Relaxed structures: ScCuSnS3

One point defect at a time was put into ScCuSnS3: S vacancy (next to 1 Cu, 2 Sc and 1 Sn); Sn vacancy. The perfect cell has 36 atoms. Its lattice was held, and the atoms relaxed.

ScCuSnS3 (Cmc21), relaxed in r2SCAN:
{"group": "Cmc2_1", "cell": {"a": 3.803, "b": 13.06, "c": 9.856}, "sites": [["Cu", "4a", 0, 0.0407, 0.4997], ["S", "4a", 0, 0.1232, 0.293], ["S", "4a", 0, 0.141, 0.6879], ["S", "4a", 0, 0.4361, 0.4942], ["Sc", "4a", 0, 0.4959, 0.2421], ["Sn", "4a", 0, 0.2287, 0.0652]]}

ScCuSnS3 (Cmc21), relaxed in PBEsol:
{"group": "Cmc2_1", "cell": {"a": 3.749, "b": 12.767, "c": 9.612}, "sites": [["Cu", "4a", 0, 0.0358, 0.4997], ["S", "4a", 0, 0.1329, 0.2993], ["S", "4a", 0, 0.1375, 0.6921], ["S", "4a", 0, 0.4295, 0.4934], ["Sc", "4a", 0, 0.4974, 0.7449], ["Sn", "4a", 0, 0.2384, 0.0527]]}

A neutral S vacancy (next to 1 Cu, 2 Sc and 1 Sn) in ScCuSnS3 (Cmc21), 36-atom cell, relaxed in r2SCAN:
35
Lattice="5.7041 -6.5298 0 -5.7041 -6.5298 0 0 0 -9.8564" pbc="T T T"
S -3.803 -7.346 -9.806
S 0.089 -7.223 -9.799
S 3.714 -7.223 -9.799
Cu 1.901 -5.616 -9.101
S -0.032 -11.484 -7.8
S -1.87 -4.954 -7.8
Sc -0.111 -6.792 -7.327
Sc 3.914 -6.792 -7.327
Sc -3.803 -6.593 -7.314
S -1.926 -8.408 -6.807
S 1.901 -8.434 -6.792
S 0.025 -1.878 -6.807
Sn 1.901 -4.148 -6.551
Sn -0.039 -10.136 -5.524
Sn -1.862 -3.606 -5.524
Cu 1.901 -7.071 -4.98
S 0.013 -5.716 -4.959
S 3.79 -5.716 -4.959
Cu -1.891 -7.142 -4.923
S -3.803 -5.729 -4.879
Cu -0.01 -0.613 -4.923
S -1.872 -8.083 -2.85
S 1.901 -8.051 -2.882
S -0.029 -1.553 -2.85
Sc -3.803 -6.44 -2.378
Sc -0.005 -6.398 -2.391
Sc 3.808 -6.398 -2.391
S -0.011 -11.184 -1.863
S -1.891 -4.654 -1.863
S 1.901 -4.662 -1.519
Sn -1.879 -9.49 -0.605
Sn 1.901 -9.33 -0.59
Sn -0.023 -2.96 -0.605
Cu 0.009 -12.495 -0.008
Cu -1.91 -5.965 -0.008

A neutral S vacancy (next to 1 Cu, 2 Sc and 1 Sn) in ScCuSnS3 (Cmc21), 36-atom cell, relaxed in PBEsol:
35
Lattice="5.6236 -6.3834 0 -5.6236 -6.3834 0 0 0 -9.6123" pbc="T T T"
Cu -0.006 -12.282 -9.604
S 0.108 -7.119 -9.561
S 3.641 -7.119 -9.561
Cu -1.869 -5.899 -9.604
S -3.749 -7.26 -9.546
Cu 1.875 -5.486 -9.038
S -0.048 -11.1 -7.643
S -1.826 -4.716 -7.643
Sc -0.125 -6.574 -7.16
Sc 3.874 -6.574 -7.16
Sc -3.749 -6.329 -7.158
S -1.93 -8.175 -6.654
S 0.056 -1.791 -6.654
S 1.875 -8.21 -6.648
Sn 1.875 -3.967 -6.468
Sn -0.041 -9.765 -5.224
Sn -1.834 -3.381 -5.224
Cu 1.875 -6.845 -4.853
Cu -1.86 -6.907 -4.781
S 0.009 -5.502 -4.828
S 3.74 -5.502 -4.828
Cu -0.015 -0.524 -4.781
S -3.749 -5.508 -4.742
S 1.875 -8.003 -2.869
S -1.829 -8.016 -2.811
S -0.046 -1.632 -2.811
Sc 0.005 -6.332 -2.365
Sc 3.744 -6.332 -2.365
Sc -3.749 -6.403 -2.348
S 0.001 -10.969 -1.841
S -1.876 -4.585 -1.841
S 1.875 -4.576 -1.615
Sn 1.875 -9.322 -0.52
Sn -1.855 -9.398 -0.428
Sn -0.02 -3.015 -0.428

A neutral Sn vacancy in ScCuSnS3 (Cmc21), 36-atom cell, relaxed in r2SCAN:
35
Lattice="5.7041 -6.5298 0 -5.7041 -6.5298 0 0 0 -9.8564" pbc="T T T"
Cu -0.004 -12.604 -9.842
S 0.007 -7.4 -9.844
Sn -1.92 -9.734 -8.95
S -0.05 -11.357 -7.953
S -1.911 -4.908 -7.951
S 1.943 -4.824 -7.922
Sc -3.822 -6.573 -7.374
Sc 0.028 -6.551 -7.368
Sc 3.789 -6.546 -7.389
S -0.056 -1.729 -6.881
S -1.889 -8.232 -6.834
S 1.96 -8.244 -6.805
Sn -1.809 -3.416 -5.803
Cu 1.865 -6.915 -4.98
Cu -0.019 -0.476 -5.001
Cu -1.911 -7.01 -4.858
S -3.809 -5.71 -4.947
S -0.045 -5.677 -4.942
S 3.806 -5.658 -4.873
Sn -0.369 -9.993 -4.334
S -1.866 -8.264 -2.971
S 1.875 -8.2 -3.005
S -0.036 -1.642 -2.997
Sc -3.797 -6.574 -2.527
Sc -0.017 -6.5 -2.489
Sc 3.778 -6.486 -2.438
S 0.063 -11.314 -1.949
S -1.914 -4.759 -1.904
S 1.832 -4.794 -1.922
Sn 0.122 -3.088 -0.84
Sn 1.856 -9.477 -0.706
Cu -1.908 -6.101 -0.084
S -3.818 -7.391 -0.019
S 3.781 -7.393 -0.033
Cu 1.888 -6.013 0

A neutral Sn vacancy in ScCuSnS3 (Cmc21), 36-atom cell, relaxed in PBEsol:
35
Lattice="5.6236 -6.3834 0 -5.6236 -6.3834 0 0 0 -9.6123" pbc="T T T"
Cu -0.003 -12.327 -9.607
S -3.757 -7.304 -9.603
S 0.009 -7.292 -9.592
Cu 1.874 -5.916 -9.605
Sn -1.879 -9.516 -8.901
S -1.901 -4.743 -7.758
S -0.016 -11.065 -7.73
S 1.9 -4.663 -7.729
Sc -3.769 -6.424 -7.168
Sc 0.026 -6.365 -7.191
Sc 3.734 -6.391 -7.195
S -0.044 -1.716 -6.708
S -1.828 -8.101 -6.64
S 1.888 -8.091 -6.637
Sn -1.787 -3.324 -5.503
Cu -0.033 -0.435 -4.861
Cu 1.845 -6.738 -4.847
S -3.768 -5.504 -4.805
S -0.025 -5.458 -4.8
S 3.747 -5.468 -4.766
Cu -1.875 -6.783 -4.732
Sn -0.368 -9.585 -4.595
S 1.865 -8.064 -2.953
S -1.831 -8.114 -2.909
S -0.057 -1.674 -2.931
Sc -3.767 -6.464 -2.456
Sc 0.01 -6.382 -2.417
Sc 3.736 -6.347 -2.373
S 0.056 -11.059 -1.896
S -1.899 -4.651 -1.871
S 1.83 -4.656 -1.861
Sn 0.066 -3.05 -0.68
Sn 1.813 -9.405 -0.639
Cu -1.875 -5.994 -0.067
S 3.739 -7.291 -0.002
